Relaxed point defects in Hg2SiO4 (Fddd)

Each is one defect in a periodic cell, named by the atoms that it adds and removes. Nearby atoms may have rearranged, and its site needn't be the most stable one. Unless it was free, the lattice is the bulk crystal's, which may come from another functional.

One Hg vacancy (Hg31O64Si16, charge -2), relaxed in r2SCAN+rVV10:
111
Lattice="6.5128 0 10.5265 6.5128 0 -10.5265 6.5128 11.2547 0" pbc="T T T"
Si 7.328 1.408 -9.169
Si 10.584 7.036 -9.207
Hg 8.94 4.236 -8.444
Hg 12.229 9.834 -8.445
O 6.393 0.495 -8.208
O 8.262 2.321 -8.206
O 9.669 6.146 -8.188
O 11.499 7.925 -8.187
Hg 10.584 7.035 -5.769
O 11.305 5.125 -5.553
O 9.862 8.944 -5.553
O 6.573 3.353 -5.454
O 14.595 10.716 -5.454
O 4.814 0.515 -4.994
O 9.84 2.3 -4.993
O 8.25 6.083 -4.958
O 12.917 7.986 -4.958
Hg 8.787 4.059 -4.821
Hg 12.381 10.012 -4.822
Si 4.003 1.41 -3.917
Si 10.651 1.405 -3.917
Si 7.352 6.991 -3.944
Si 13.814 7.079 -3.943
Hg 5.726 4.169 -3.32
Hg 15.442 9.901 -3.32
Hg 12.194 4.241 -3.225
Hg 8.974 9.828 -3.225
O 3.096 0.507 -2.885
O 9.739 0.535 -2.877
O 4.916 2.28 -2.878
O 11.56 2.308 -2.885
O 6.426 6.114 -2.922
O 12.903 6.166 -2.933
O 8.263 7.903 -2.933
O 14.741 7.956 -2.922
O 13.096 10.757 -2.351
O 8.071 3.31 -2.35
O 9.886 5.113 -2.322
O 11.28 8.955 -2.323
Hg 7.327 1.406 -2.128
Hg 10.583 7.034 -2.064
Si 8.969 4.209 -1.322
Si 12.197 9.859 -1.324
Hg 4.066 1.421 -0.563
Hg 10.589 1.393 -0.563
Hg 7.324 7.01 -0.588
Hg 13.844 7.059 -0.587
O 3.355 3.341 -0.286
O 9.867 3.31 -0.289
O 8.055 5.103 -0.301
O 14.579 5.155 -0.29
O 6.59 8.914 -0.292
O 13.112 8.965 -0.302
O 17.813 10.727 -0.286
O 11.3 10.758 -0.29
O 1.716 0.504 0.318
O 8.221 0.5 0.289
O 6.435 2.315 0.288
O 12.941 2.311 0.317
O 4.971 6.129 0.297
O 11.497 6.13 0.297
O 9.67 7.938 0.297
O 16.199 7.941 0.296
Hg 5.696 4.217 0.586
Hg 12.221 4.22 0.621
Hg 8.947 9.85 0.621
Hg 15.471 9.853 0.586
Si 7.327 1.408 1.315
Si 10.583 7.035 1.309
Hg 8.998 4.189 2.088
Hg 12.17 9.88 2.088
O 6.405 0.525 2.337
O 8.249 2.29 2.338
O 9.669 6.126 2.312
O 11.498 7.943 2.312
O 4.772 3.319 2.926
O 11.333 3.332 2.949
O 6.6 5.112 2.922
O 14.567 8.956 2.922
O 9.834 10.736 2.948
O 16.395 10.75 2.925
O 13.111 5.138 2.967
O 8.056 8.931 2.968
Hg 7.324 7.022 3.226
Hg 13.842 7.047 3.226
Hg 3.927 1.432 3.298
Hg 10.726 1.382 3.297
Si 5.678 4.217 3.943
Si 15.489 9.851 3.942
Si 12.238 4.206 4.017
Si 8.931 9.862 4.017
Hg 7.327 1.407 4.67
Hg 10.584 7.034 4.684
O 11.211 5.12 4.94
O 9.957 8.948 4.939
O 6.596 3.323 4.959
O 14.57 10.745 4.958
O 5.073 0.485 5.629
O 9.58 2.33 5.63
O 8.194 6.162 5.562
O 12.974 7.908 5.561
Hg 8.91 4.255 5.853
Hg 12.256 9.815 5.853
O 8.029 3.339 8.225
O 9.868 5.123 8.186
O 11.301 8.948 8.184
O 13.139 10.731 8.224
Hg 10.584 7.035 8.429
Hg 7.328 1.408 8.509
Si 8.96 4.236 9.219
Si 12.208 9.833 9.218
